Relaxed point defects in Al4Sb3As (P-43m)

Each is one defect in a periodic cell, named by the atoms that it adds and removes. Nearby atoms may have rearranged, and its site needn't be the most stable one. Unless it was free, the lattice is the bulk crystal's, which may come from another functional.

Co in place of one Al atom (Al23As6CoSb18, atomic moments summing to 1.9 μB), loosely relaxed in r2SCAN+rVV10:
48
Lattice="-6.0352 -6.0352 6.0352 -6.0352 6.0352 6.0352 -6.0352 0 -12.0705" pbc="T T T"
Sb -9.055 -0.04 -9.004
Al -7.499 1.465 -7.469
Al -10.626 -1.515 -7.416
As -12.043 -5.984 -6.009
As -12.065 -0.021 -6.012
As -6.068 0.011 -6.022
Sb -9.073 3.041 -6.037
Sb -9.051 -3.156 -5.944
Co -10.669 -4.619 -4.633
Al -13.48 -1.509 -4.569
Al -7.487 -1.48 -4.582
Al -10.614 1.447 -4.58
Al -4.61 1.468 -4.582
Sb -11.996 -3.135 -3.044
Sb -15.062 -0.033 -3.017
Sb -9.046 -0.011 -3.019
Sb -3.034 0.007 -3.025
Sb -12.072 3.04 -3.035
Al -10.611 -1.489 -1.468
Al -13.494 1.441 -1.465
Al -7.483 1.457 -1.458
Al -10.666 4.669 -1.492
Al -4.577 -1.443 -1.438
Sb -9.057 3.078 -0.057
Sb -9.039 -3.015 0.02
As -12.035 0 -0.037
As -6.033 0.011 0
Al -13.533 -1.388 1.403
Al -1.442 -1.418 1.43
Al -10.604 1.47 1.415
Al -7.488 4.597 1.444
Al -7.462 -1.443 1.461
Al -4.583 1.429 1.479
Sb -15.128 0.146 2.935
Sb -12.103 -2.97 3.009
Sb -6.031 -3.038 3.031
Sb -9.045 0.013 3.009
Sb -12.039 3.021 3.02
Sb -6.045 3.02 3.017
Al -7.489 -4.608 4.591
Al -10.614 -1.445 4.59
Al -7.473 1.44 4.6
Al -13.498 1.474 4.596
Sb -9.055 -3.033 6.04
As -12.068 0.003 6.033
Sb -9.044 3.017 6.044
Al -10.601 1.437 7.491
Al -10.653 -1.422 10.631

Co in place of one Al atom (Al23As6CoSb18, charge +2, atomic moments summing to 1.8 μB), loosely relaxed in r2SCAN+rVV10:
48
Lattice="-6.0352 -6.0352 6.0352 -6.0352 6.0352 6.0352 -6.0352 0 -12.0705" pbc="T T T"
Sb -9.057 -0.055 -9.019
Al -7.473 1.406 -7.494
Al -10.68 -1.464 -7.422
Sb -9.034 3.028 -6.065
As -12.044 -6.007 -5.993
As -12.068 0.035 -6.025
As -6.049 0.001 -6.022
Sb -9.137 -3.148 -5.897
Co -10.68 -4.666 -4.645
Al -13.463 -1.463 -4.626
Al -7.474 -1.439 -4.559
Al -10.609 1.47 -4.582
Al -4.62 1.475 -4.571
Sb -11.928 -3.135 -3.094
Sb -15.06 -0.049 -3.01
Sb -9.035 0.027 -3.02
Sb -3.038 0.01 -3.018
Sb -12.099 3.026 -3.01
Al -10.572 -1.442 -1.46
Al -10.676 4.642 -1.48
Al -4.593 -1.426 -1.443
Al -13.504 1.406 -1.423
Al -7.471 1.473 -1.441
Sb -9.048 3.082 -0.05
Sb -9.035 -3.039 0.018
As -12.031 -0.009 -0.018
As -6.036 0.014 -0.003
Al -13.524 -1.403 1.395
Al -10.586 1.472 1.412
Al -7.492 4.616 1.439
Al -7.448 -1.423 1.46
Al -4.599 1.433 1.478
Sb -15.159 0.151 2.936
Sb -6.031 -3.06 3.035
Sb -12.1 -2.961 3.03
Sb -9.045 0.008 3.005
Sb -12.044 3.003 3.005
Sb -6.054 3.031 3.008
Al -7.485 -4.623 4.601
Al -10.609 -1.426 4.603
Al -13.481 1.462 4.6
Al -7.485 1.461 4.582
Al -4.603 4.591 4.596
Sb -9.045 -3.044 6.047
As -12.066 0.001 6.039
Sb -9.073 3.009 6.026
Al -10.601 1.425 7.485
Al -7.496 4.583 7.464

Co in place of one Al atom (Al23As6CoSb18, charge +4), relaxed in r2SCAN+rVV10:
48
Lattice="-6.0352 -6.0352 6.0352 -6.0352 6.0352 6.0352 -6.0352 0 -12.0705" pbc="T T T"
Sb -9.062 -0.038 -9.017
Al -7.467 1.401 -7.498
Sb -9.005 3.02 -6.061
As -12.017 -6.02 -5.957
As -6.033 -0.001 -6.034
As -12.061 0.064 -6.04
Sb -9.202 -3.199 -5.884
Co -10.673 -4.68 -4.644
Al -13.429 -1.415 -4.632
Al -7.44 -1.41 -4.556
Al -10.618 1.491 -4.6
Al -4.626 1.467 -4.555
Sb -11.903 -3.188 -3.158
Sb -15.07 -0.04 -3.03
Sb -9.066 0.018 -3.048
Sb -3.02 0.02 -2.98
Sb -12.1 3.009 -2.997
Al -10.677 4.633 -1.479
Al -16.633 -1.44 -1.419
Al -10.577 -1.425 -1.448
Al -4.607 -1.433 -1.446
Al -13.498 1.402 -1.406
Al -7.478 1.458 -1.442
Sb -9.058 -3.071 0.003
As -12.044 -0.024 -0.013
As -6.043 0.009 -0.015
Sb -9.049 3.081 -0.042
Al -13.514 -1.409 1.411
Al -7.454 -1.408 1.449
Al -10.582 1.457 1.397
Al -7.49 4.626 1.436
Al -1.477 -1.462 1.464
Al -4.621 1.43 1.468
Sb -15.201 0.154 2.902
Sb -12.099 -2.977 3.044
Sb -6.026 -3.046 3.028
Sb -9.05 0.005 3.004
Sb -12.046 2.982 2.982
Sb -6.05 3.056 3.019
Al -7.439 -4.61 4.63
Al -10.618 -1.416 4.612
Al -4.651 -1.432 4.65
Al -13.476 1.462 4.596
Al -7.493 1.474 4.577
As -12.076 0.003 6.035
Sb -9.075 3.017 6.032
Sb -9.025 -3.039 6.065
Al -10.621 1.429 7.471

Co in place of one Al atom (Al23As6CoSb18, charge -2, atomic moments summing to 1.8 μB), loosely relaxed in r2SCAN+rVV10:
48
Lattice="-6.0352 -6.0352 6.0352 -6.0352 6.0352 6.0352 -6.0352 0 -12.0705" pbc="T T T"
Sb -9.032 0.004 -9.043
Al -7.436 1.524 -7.528
Al -10.552 -1.47 -7.433
As -6.038 0.016 -6.058
As -12.06 -0.006 -6.025
Sb -9.042 3.033 -6.032
Sb -9.139 -3.095 -5.909
Co -10.695 -4.695 -4.682
Al -7.506 -1.457 -4.648
Al -10.614 1.463 -4.581
Al -4.591 1.457 -4.614
Al -13.462 -1.476 -4.516
Sb -11.933 -3.104 -3.112
Sb -6.057 -3.009 -3.015
Sb -15.066 0 -2.99
Sb -9.046 -0.005 -3.016
Sb -3.026 0.007 -3.034
Sb -12.067 3.033 -3.009
Al -10.675 -1.462 -1.476
Al -4.583 -1.46 -1.458
Al -7.482 1.45 -1.453
Al -10.576 4.643 -1.492
Al -13.55 1.52 -1.396
Sb -9.043 -3.001 -0.014
As -12.083 0.01 0.004
As -6.027 -0.002 0
As -0.012 -0.002 -0.007
Sb -9.062 3.019 -0.009
Al -4.564 1.438 1.447
Al -7.484 4.574 1.447
Al -7.471 -1.458 1.457
Al -13.561 -1.393 1.499
Al -10.639 1.455 1.45
Sb -15.165 0.124 2.943
Sb -12.069 -3.009 3.013
Sb -6.016 -3.011 3.042
Sb -9.051 0.003 3.021
Sb -6.025 3.004 3.012
Al -7.468 -4.616 4.597
Al -10.613 -1.459 4.603
Al -13.544 1.404 4.568
Al -7.47 1.442 4.602
Al -4.61 4.602 4.607
Sb -9.023 -3.012 6.049
As -12.066 -0.004 6.047
Sb -9.061 3.005 6.046
Al -10.614 1.43 7.51
Al -7.465 4.602 7.46

Co in place of one Al atom (Al23As6CoSb18, charge -4), relaxed in r2SCAN+rVV10:
48
Lattice="-6.0352 -6.0352 6.0352 -6.0352 6.0352 6.0352 -6.0352 0 -12.0705" pbc="T T T"
Sb -9.003 0.005 -9.082
Al -7.426 1.546 -7.559
Al -10.528 -1.464 -7.459
Al -10.686 4.644 -7.417
As -6.045 0.014 -6.082
Sb -9.058 3.031 -6.05
As -11.928 -5.892 -5.926
Sb -9.221 -3.143 -5.903
Al -7.538 -1.485 -4.714
Al -13.425 4.648 -4.675
Co -10.655 -4.615 -4.612
Al -4.588 1.423 -4.624
Al -10.632 1.474 -4.593
Al -13.471 -1.47 -4.506
Sb -11.927 -3.134 -3.165
Sb -6.104 -3.023 -3.027
Sb -15.091 0.005 -2.987
Sb -9.073 -0.047 -3.04
Sb -3.005 -0.01 -3.037
Sb -12.085 3.036 -3.016
Sb -6.049 2.987 -3.033
Al -10.749 -1.47 -1.486
Al -4.583 -1.498 -1.484
Al -7.503 1.399 -1.47
Al -10.57 4.644 -1.511
Al -13.589 1.545 -1.385
Sb -9.07 -3.016 -0.045
As -12.128 0.016 0.014
As -6.027 -0.034 -0.023
Sb -9.078 2.975 -0.018
Al -7.493 -1.482 1.434
Al -4.56 1.422 1.424
Al -7.488 4.518 1.444
Al -13.603 -1.394 1.515
Al -10.671 1.439 1.454
Sb -15.239 0.145 2.888
Sb -6.026 -3.01 3.03
Sb -9.073 -0.019 3.014
Sb -6.003 2.985 3.014
Al -13.587 1.345 4.539
Al -7.409 -4.652 4.637
Al -10.629 -1.496 4.602
Al -7.479 1.433 4.59
Sb -9.014 -3.027 6.035
As -12.08 -0.043 6.046
As -6.031 -0.013 6.029
Sb -9.056 2.995 6.051
Al -10.634 1.416 7.499

Co in place of one Al atom (Al23As6CoSb18, charge -3, atomic moments summing to 1.6 μB), loosely relaxed in r2SCAN+rVV10:
48
Lattice="-6.0352 -6.0352 6.0352 -6.0352 6.0352 6.0352 -6.0352 0 -12.0705" pbc="T T T"
Sb -9.029 0.012 -9.046
Al -7.435 1.532 -7.526
Al -10.544 -1.474 -7.43
As -6.03 0.024 -6.064
As -12.063 -0.003 -6.026
Sb -9.044 3.031 -6.027
Sb -9.119 -3.075 -5.905
Co -10.723 -4.645 -4.689
Al -7.493 -1.436 -4.647
Al -10.628 1.473 -4.584
Al -4.59 1.453 -4.612
Al -13.464 -1.476 -4.51
Sb -11.932 -3.072 -3.081
Sb -6.071 -2.999 -3.004
Sb -15.076 0.009 -2.988
Sb -9.054 -0.014 -3.018
Sb -3.024 0.018 -3.032
Sb -12.068 3.035 -3.001
Al -4.582 -1.454 -1.456
Al -10.567 4.655 -1.486
Al -10.68 -1.435 -1.447
Al -7.49 1.441 -1.448
Al -13.556 1.525 -1.392
Sb -9.044 -2.999 -0.02
As -12.094 0.02 0.025
As -6.033 -0.002 -0.005
As -0.014 0 -0.01
Sb -9.064 3.024 0.006
Al -4.558 1.446 1.436
Al -7.483 4.582 1.448
Al -7.478 -1.453 1.453
Al -13.568 -1.386 1.512
Al -10.644 1.455 1.465
Sb -15.183 0.135 2.931
Sb -12.069 -3.007 3.02
Sb -6.014 -3 3.048
Sb -9.047 0.009 3.027
Sb -6.014 3 3.005
Al -7.464 -4.6 4.6
Al -10.619 -1.448 4.601
Al -13.551 1.382 4.563
Al -7.463 1.463 4.61
Al -4.612 4.592 4.613
Sb -9.019 -3.001 6.046
As -12.065 0 6.049
Sb -9.062 3.005 6.056
Al -10.623 1.446 7.513
Al -7.459 4.592 7.46

Co in place of one Al atom (Al23As6CoSb18, charge -1, atomic moments summing to 2.5 μB), loosely relaxed in r2SCAN+rVV10:
48
Lattice="-6.0352 -6.0352 6.0352 -6.0352 6.0352 6.0352 -6.0352 0 -12.0705" pbc="T T T"
Sb -9.039 -0.005 -9.049
Al -10.591 -1.461 -7.46
Al -7.457 1.48 -7.507
Al -10.64 4.606 -7.461
As -12.031 -6 -5.999
Sb -9.108 -3.068 -5.969
As -12.066 -0.001 -6.033
As -6.038 0.001 -6.043
Sb -9.047 3.022 -6.042
Co -10.642 -4.612 -4.611
Al -13.49 -1.462 -4.557
Al -7.501 -1.46 -4.615
Al -4.591 1.45 -4.595
Al -10.618 1.456 -4.585
Al -13.493 4.605 -4.608
Sb -11.998 -3.07 -3.076
Sb -6.042 -3.015 -3.019
Sb -15.082 -0.005 -3.009
Sb -9.048 -0.002 -3.016
Sb -3.015 0.005 -3.019
Sb -12.073 3.023 -3.013
Al -10.646 -1.46 -1.466
Al -4.582 -1.454 -1.453
Al -10.603 4.615 -1.474
Al -7.48 1.447 -1.449
Al -13.54 1.479 -1.427
Sb -9.049 -3.014 -0.006
As -12.078 0 -0.005
As -6.029 -0.001 0.002
Sb -9.056 3.021 -0.009
Al -10.63 1.449 1.442
Al -7.483 4.582 1.447
Al -7.477 -1.455 1.452
Al -13.542 -1.423 1.466
Al -4.573 1.444 1.454
Sb -12.074 -3.012 3.015
Sb -6.031 -3.017 3.031
Sb -9.052 0.001 3.017
Sb -15.14 0.066 2.963
Sb -6.029 3.017 3.019
Al -7.46 -4.612 4.608
Al -10.617 -1.455 4.593
Al -13.537 1.427 4.568
Al -7.478 1.447 4.592
Sb -9.038 -3.017 6.039
As -12.072 -0.001 6.034
Sb -9.051 3.017 6.042
Al -10.62 1.443 7.492

Co in place of one Al atom (Al23As6CoSb18, charge +1, atomic moments summing to 1.3 μB), loosely relaxed in r2SCAN+rVV10:
48
Lattice="-6.0352 -6.0352 6.0352 -6.0352 6.0352 6.0352 -6.0352 0 -12.0705" pbc="T T T"
Sb -9.047 -0.054 -9.009
Al -7.458 1.414 -7.489
Al -10.664 -1.49 -7.419
Sb -9.037 3.029 -6.059
As -12.046 -5.997 -5.993
As -12.065 0.019 -6.023
As -6.041 0.004 -6.012
Sb -9.103 -3.12 -5.899
Co -10.667 -4.66 -4.656
Al -13.468 -1.486 -4.622
Al -7.472 -1.458 -4.553
Al -10.604 1.457 -4.574
Al -4.602 1.48 -4.569
Sb -11.934 -3.12 -3.101
Sb -15.05 -0.048 -3.006
Sb -9.025 0.018 -3.009
Sb -3.033 0.009 -3.019
Sb -12.085 3.032 -3.005
Al -10.561 -1.471 -1.462
Al -10.662 4.643 -1.471
Al -4.577 -1.436 -1.433
Al -13.506 1.411 -1.426
Al -7.462 1.47 -1.435
Sb -9.024 -3.024 0.025
As -12.024 -0.013 -0.025
As -6.026 0.008 0.01
Sb -9.039 3.08 -0.041
Al -13.519 -1.405 1.398
Al -10.587 1.466 1.417
Al -7.449 -1.445 1.467
Al -4.582 1.432 1.489
Al -7.481 4.613 1.451
Sb -15.155 0.148 2.929
Sb -6.022 -3.055 3.035
Sb -12.096 -2.962 3.025
Sb -9.038 0.005 3.008
Sb -12.03 3.012 3.019
Sb -6.048 3.025 3.018
Al -7.491 -4.608 4.596
Al -10.607 -1.435 4.595
Al -13.487 1.471 4.597
Al -7.485 1.454 4.585
Al -4.603 4.593 4.597
Sb -9.054 -3.037 6.043
As -12.063 0.003 6.035
Sb -9.054 3.01 6.039
Al -10.593 1.425 7.49
Al -7.486 4.582 7.475

Co in place of one Al atom (Al23As6CoSb18, charge +3, atomic moments summing to 1.1 μB), loosely relaxed in r2SCAN+rVV10:
48
Lattice="-6.0352 -6.0352 6.0352 -6.0352 6.0352 6.0352 -6.0352 0 -12.0705" pbc="T T T"
Al -7.492 -1.438 -10.608
Sb -9.047 -0.037 -8.998
Al -7.461 1.413 -7.478
Al -10.679 -1.443 -7.42
Sb -9.019 3.032 -6.05
As -12.031 -5.99 -5.976
As -6.036 0.009 -6.007
As -12.061 0.051 -6.022
Sb -9.155 -3.154 -5.888
Co -10.666 -4.664 -4.639
Al -13.45 -1.437 -4.624
Al -10.608 1.484 -4.575
Al -4.62 1.482 -4.551
Al -7.464 -1.427 -4.548
Sb -11.918 -3.155 -3.124
Sb -15.048 -0.035 -3.008
Sb -9.038 0.029 -3.017
Sb -3.024 0.023 -2.997
Sb -12.088 3.033 -2.99
Al -10.669 4.65 -1.455
Al -16.643 -1.423 -1.424
Al -10.566 -1.429 -1.449
Al -4.587 -1.418 -1.429
Al -13.501 1.416 -1.416
Al -7.46 1.473 -1.425
Sb -9.045 -3.046 0.019
As -12.032 -0.004 -0.015
As -6.025 0.019 0.007
Sb -9.035 3.086 -0.031
Al -13.508 -1.392 1.407
Al -10.586 1.472 1.409
Al -7.445 -1.41 1.459
Al -4.594 1.44 1.492
Al -7.475 4.633 1.458
Sb -15.174 0.164 2.928
Sb -12.093 -2.956 3.048
Sb -6.019 -3.046 3.031
Sb -9.042 0.017 3.007
Sb -12.036 3.004 3.01
Sb -6.043 3.043 3.031
Al -7.469 -4.583 4.613
Al -10.604 -1.407 4.612
Al -13.462 1.471 4.62
Al -7.484 1.474 4.589
Sb -9.057 3.023 6.041
Sb -9.043 -3.033 6.061
As -12.056 0.008 6.052
Al -10.592 1.437 7.49

One Al vacancy (Al31As8Sb24), relaxed in r2SCAN+rVV10:
63
Lattice="12.0705 0 0 0 12.0705 0 12.0705 12.0705 12.0705" pbc="T T T"
As 6.035 0.01 0.01
As 0.01 6.035 0.01
As 6.027 6.027 0.003
As 0.066 0.066 0.066
Sb 2.884 2.884 0.241
Al 4.559 4.559 1.442
Al 7.476 7.476 1.447
Al 10.656 10.656 1.353
Al 7.495 1.461 1.461
Al 10.708 4.51 1.452
Al 1.461 7.495 1.461
Al 4.51 10.708 1.452
Sb 12.312 2.884 2.884
Sb 2.884 12.312 2.884
Sb 6.043 3.029 3.029
Sb 3.029 6.043 3.029
Sb 9.093 6.008 3.01
Sb 6.008 9.093 3.01
Sb 12.062 9.087 2.994
Sb 9.087 12.062 2.994
Al 13.523 10.708 4.51
Al 10.708 13.523 4.51
Al 7.502 4.588 4.588
Al 13.513 4.559 4.559
Al 4.588 7.502 4.588
Al 10.644 7.488 4.571
Al 7.488 10.644 4.571
Al 4.559 13.513 4.559
As 6.038 6.038 6.038
As 12.074 6.027 6.027
Sb 9.047 9.047 6.016
Sb 15.081 9.093 6.008
As 6.027 12.074 6.027
As 12.08 12.08 6.035
Sb 9.093 15.081 6.008
Sb 15.099 15.099 6.043
Al 7.483 7.483 7.483
Al 13.518 7.476 7.476
Al 10.616 10.616 7.471
Al 16.641 10.644 7.488
Al 7.476 13.518 7.476
Al 13.531 13.531 7.495
Al 10.644 16.641 7.488
Al 16.659 16.659 7.502
Sb 12.062 9.037 9.037
Sb 18.087 9.047 9.047
Sb 9.037 12.062 9.037
Sb 9.047 18.087 9.047
Sb 15.065 12.062 9.087
Sb 12.062 15.065 9.087
Sb 18.078 15.081 9.093
Sb 15.081 18.078 9.093
Al 19.541 10.616 10.616
Al 19.559 16.641 10.644
Al 10.616 19.541 10.616
Al 16.641 19.559 10.644
Al 13.423 10.656 10.656
Al 10.656 13.423 10.656
Al 16.581 13.523 10.708
Al 13.523 16.581 10.708
Sb 21.157 15.065 12.062
Sb 21.107 21.107 12.062
Sb 15.065 21.157 12.062

Be in place of one Al atom (Al47As12BeSb36, charge -1), relaxed in r2SCAN+rVV10:
96
Lattice="6.0352 12.0705 6.0352 6.0352 6.0352 -12.0705 -6.0352 12.0705 -6.0352" pbc="T T T"
Sb 2.912 18.212 -15.191
Sb 0.001 15.096 -15.085
Al 1.477 16.703 -13.561
Sb 3.032 9.051 -12.067
As 0 12.069 -12.066
Sb -3.016 15.086 -12.064
Sb 3.012 15.099 -12.085
As 0.003 18.108 -12.081
Sb 3.018 21.122 -12.082
Al 4.629 10.584 -10.59
Al 1.451 13.526 -10.62
Al -1.441 16.668 -10.624
Al 4.589 16.656 -10.629
Al 1.448 19.557 -10.633
Al 4.583 22.691 -10.63
Sb 3.03 6.035 -9.051
Sb 0.005 9.05 -9.05
Sb 6.139 8.952 -9.148
Sb 3.027 12.058 -9.058
Sb 3.017 18.103 -9.055
Sb 6.037 21.124 -9.051
Sb 3.019 24.14 -9.052
Sb -3.018 12.071 -9.039
Sb -0.013 15.081 -9.039
Sb 6.036 15.086 -9.05
Al 4.627 7.516 -7.523
Al 1.445 10.632 -7.475
Al 7.454 10.581 -7.528
Al 4.585 13.515 -7.484
Al 1.44 16.663 -7.484
Al 7.491 16.658 -7.485
Al 4.586 19.553 -7.484
Al 1.446 22.693 -7.484
Al 7.491 22.691 -7.476
Al 4.592 25.596 -7.485
Al -1.489 13.551 -7.442
As 0.003 6.034 -6.034
Sb 3.031 9.047 -6.047
Sb -3.015 9.062 -6.033
As -0.012 12.073 -6.031
As 6.044 12.059 -6.049
Sb 3.016 15.086 -6.036
Sb 9.073 15.102 -6.025
As -0.015 18.094 -6.025
As 6.038 18.104 -6.034
Sb 3.016 21.118 -6.029
As -5.943 12.158 -5.942
Sb -3.115 14.988 -5.931
Al 1.45 7.491 -4.584
Al 4.586 10.628 -4.594
Al -1.491 10.668 -4.557
Be -4.596 13.523 -4.596
Al 1.437 13.522 -4.587
Al 7.491 13.52 -4.602
Al -1.493 16.617 -4.616
Al 4.586 16.658 -4.589
Al 10.668 16.704 -4.609
Al 1.433 19.556 -4.579
Al 7.494 19.556 -4.588
Al 4.583 22.698 -4.578
Sb 0.002 3.015 -3.003
Sb -3.017 6.036 -3.016
Sb 3.011 6.024 -3.007
Sb -0.016 9.063 -3.022
Sb 6.033 9.051 -3.019
Sb 3.014 12.068 -3.016
Sb -0.012 15.086 -3.016
Sb 6.04 15.083 -3.019
Sb -3.017 18.093 -3.016
Sb 3.017 18.105 -3.015
Sb 0.009 21.137 -2.996
Al -1.495 13.489 -1.494
Al 1.439 16.655 -1.451
Al 7.492 16.663 -1.452
Al -1.454 19.555 -1.454
Al 1.48 4.55 -1.406
Al -1.44 7.479 -1.439
Al 4.586 7.48 -1.449
Al 1.441 10.62 -1.446
Al 4.586 13.518 -1.449
Al 4.584 19.561 -1.442
Al 1.426 22.739 -1.402
As 0.006 6.021 0.007
Sb 3.02 9.052 0.002
As -0.014 12.076 -0.013
As 6.035 12.068 0.004
Sb 3.019 15.089 0.002
As 0 18.108 0.002
Al 1.45 7.478 1.45
Al 1.444 13.516 1.445
Al 1.448 19.566 1.448
Al 4.585 10.623 1.457
Al 7.482 13.521 1.459
Al 4.594 16.656 1.456
Sb 3.029 12.083 3.03
Al 4.631 13.494 4.632

Sn in place of one Sb atom (Al48As12Sb35Sn, charge -1), relaxed in r2SCAN+rVV10:
96
Lattice="6.0352 12.0705 6.0352 6.0352 6.0352 -12.0705 -6.0352 12.0705 -6.0352" pbc="T T T"
Al 1.415 19.584 -16.635
Sb 3.015 12.071 -15.084
Sb 0.001 15.092 -15.086
Sb 3.024 24.139 -15.074
Al 1.451 16.675 -13.52
Al 4.572 19.555 -13.521
Sb 3.021 9.065 -12.063
As 0.003 12.073 -12.072
Sb 3.017 15.089 -12.075
As -0.008 18.098 -12.064
As 6.031 18.107 -12.07
Sb 3.017 21.137 -12.076
Al 4.631 10.597 -10.592
Al 1.451 13.524 -10.62
Al -1.442 16.66 -10.619
Al 4.588 16.655 -10.622
Al 1.45 19.557 -10.639
Al 7.478 19.555 -10.622
Al 4.585 22.687 -10.628
Sb 0.005 9.049 -9.051
Sn 6.037 9.044 -9.051
Sb -3.008 12.069 -9.053
Sb 3.017 12.069 -9.068
Sb 0.004 15.086 -9.055
Sb 6.036 15.08 -9.051
Sb 3.018 18.107 -9.055
Sb 6.035 21.126 -9.051
Sb 3.02 24.143 -9.055
Sb 3.014 6.031 -9.037
Al 4.621 7.511 -7.509
Al 1.464 10.624 -7.485
Al 7.441 10.599 -7.514
Al -1.437 13.524 -7.484
Al 4.584 13.506 -7.484
Al 1.448 16.66 -7.486
Al 7.483 16.654 -7.484
Al 4.59 19.552 -7.486
Al 10.62 19.555 -7.469
Al 1.447 22.693 -7.49
Al 7.485 22.685 -7.478
Al 4.587 25.594 -7.483
Sb 3.016 3.019 -6.031
As -0.001 6.034 -6.026
Sb 3.014 9.036 -6.033
Sb -3.01 9.054 -6.038
As 0.007 12.066 -6.04
As 6.044 12.077 -6.027
Sb -3.007 15.071 -6.036
Sb 3.019 15.087 -6.037
Sb 9.06 15.087 -6.03
As -0.002 18.103 -6.038
As 6.04 18.104 -6.033
Sb 3.021 21.121 -6.037
Al 1.448 7.491 -4.581
Al -1.438 10.627 -4.584
Al 4.583 10.625 -4.602
Al 1.444 13.522 -4.589
Al 7.477 13.526 -4.587
Al -1.459 16.661 -4.589
Al 4.588 16.658 -4.589
Al 10.622 16.674 -4.589
Al 1.446 19.553 -4.594
Al 7.497 19.554 -4.587
Al 4.594 22.694 -4.589
Sb 0.002 3.015 -3.01
Sb 3.015 6.029 -3.016
Sb -0.003 9.048 -3.014
Sb 6.035 9.051 -3.023
Sb -3.012 12.068 -3.034
Sb 3.013 12.064 -3.018
Sb -0.004 15.087 -3.017
Sb 6.031 15.085 -3.009
Sb 3.017 18.104 -3.018
Sb 0.009 21.123 -3.021
Al 4.586 7.485 -1.454
Al 4.58 13.514 -1.45
Al -1.445 19.558 -1.457
Al 1.449 22.696 -1.453
Al 1.453 4.587 -1.433
Al -1.444 7.485 -1.446
Al 1.442 10.623 -1.446
Al 1.443 16.659 -1.45
Al 7.477 16.661 -1.449
Al 4.591 19.553 -1.448
As -0.004 6.039 -0.004
Sb 3.018 9.052 0.001
As 6.037 12.069 -0.001
Sb 3.016 15.086 0.002
As 0.001 18.108 0.002
As 0.013 24.133 -0.007
Al 1.453 7.472 1.448
Al 4.587 10.624 1.447
Al 1.45 19.561 1.446
Al 7.484 13.52 1.451
Al 4.586 16.658 1.453
Sb 3.018 12.071 3.02

Sn in place of one Sb atom (Al48As12Sb35Sn, charge +1), relaxed in r2SCAN+rVV10:
96
Lattice="6.0352 12.0705 6.0352 6.0352 6.0352 -12.0705 -6.0352 12.0705 -6.0352" pbc="T T T"
Al 1.359 19.467 -16.652
Sb 3.008 18.098 -15.094
Al 1.464 16.63 -13.517
Al 4.563 19.565 -13.525
Al 4.563 25.567 -13.515
Sb 3.025 9.072 -12.08
As 0.005 12.065 -12.065
Sb -3.006 15.087 -12.067
Sb 3.029 15.081 -12.06
As 6.019 18.121 -12.073
Sb 3.015 21.136 -12.054
As 6.027 24.134 -12.072
As 0.042 18.07 -12.031
Al 4.621 10.644 -10.667
Al 1.451 13.503 -10.617
Al 7.476 13.523 -10.616
Al -1.44 16.632 -10.6
Al 4.59 16.667 -10.621
Al 1.468 19.552 -10.597
Al 7.475 19.561 -10.627
Al 4.587 22.693 -10.612
Sb 3.058 6.052 -9.051
Sn 6.053 9.132 -9.076
Sb 3.03 12.074 -9.054
Sb 9.043 18.108 -9.059
Sb 6.037 27.148 -9.051
Sb 0.007 9.052 -9.048
Sb 9.022 12.053 -9.043
Sb -0.009 15.069 -9.02
Sb 6.035 15.1 -9.047
Sb 3.023 18.097 -9.029
Sb 0.002 21.125 -9.042
Sb 6.031 21.123 -9.046
Sb 3.018 24.142 -9.043
Al 4.686 7.415 -7.466
Al 1.467 10.618 -7.492
Al -1.473 13.488 -7.459
Al 4.587 13.528 -7.48
Al 1.441 16.655 -7.469
Al 7.481 16.665 -7.476
Al 4.595 19.552 -7.469
Al 10.608 19.551 -7.492
Al 1.448 22.692 -7.472
Al 7.486 22.692 -7.492
Al 4.593 25.577 -7.477
Al 7.424 10.628 -7.412
Sb 3.091 9.062 -6.07
As 0.015 6.054 -6.036
As 0.011 12.069 -6.032
As 6.034 12.125 -5.989
Sb -3.072 15.077 -5.998
Sb 3.024 15.098 -6.024
Sb 9.048 15.084 -6.037
As -0.021 18.092 -6.028
As 6.053 18.117 -6.02
Sb 3.013 21.118 -6.025
Al 1.481 7.481 -4.604
Al -1.447 10.624 -4.609
Al 4.599 10.642 -4.567
Al 1.453 13.526 -4.585
Al 7.487 13.546 -4.552
Al -1.474 16.646 -4.572
Al 10.617 16.633 -4.591
Al 4.597 16.673 -4.584
Al 1.436 19.538 -4.592
Al 7.509 19.568 -4.582
Al 4.594 22.686 -4.589
Sb -0.001 3.022 -3.022
Sb -3.016 6.04 -3.026
Sb 3.03 6.036 -3.017
Sb 0.023 9.08 -3.047
Sb 3.02 12.085 -3.004
Sb -0.004 15.087 -3.015
Sb 6.045 15.124 -2.996
Sb 3.013 18.105 -3.015
Sb -0.026 21.098 -3.033
Sb 3.009 24.129 -3.02
Al -1.44 7.503 -1.485
Al 4.588 19.555 -1.453
Al 1.434 22.654 -1.473
Al 1.434 4.591 -1.445
Al 4.583 7.482 -1.437
Al 1.439 10.639 -1.438
Al 4.596 13.531 -1.438
Al 1.443 16.659 -1.449
Al 7.504 16.674 -1.428
As 0.002 6.084 -0.038
Sb 3.013 9.059 0
As 6.037 12.074 0.004
Sb 3.02 15.096 0.002
Sb 3.01 21.119 -0.002
Al 4.58 10.627 1.447
Al 4.596 16.665 1.442
Al 1.44 19.544 1.439
Al 7.48 13.514 1.45
As 6.012 12.028 5.993
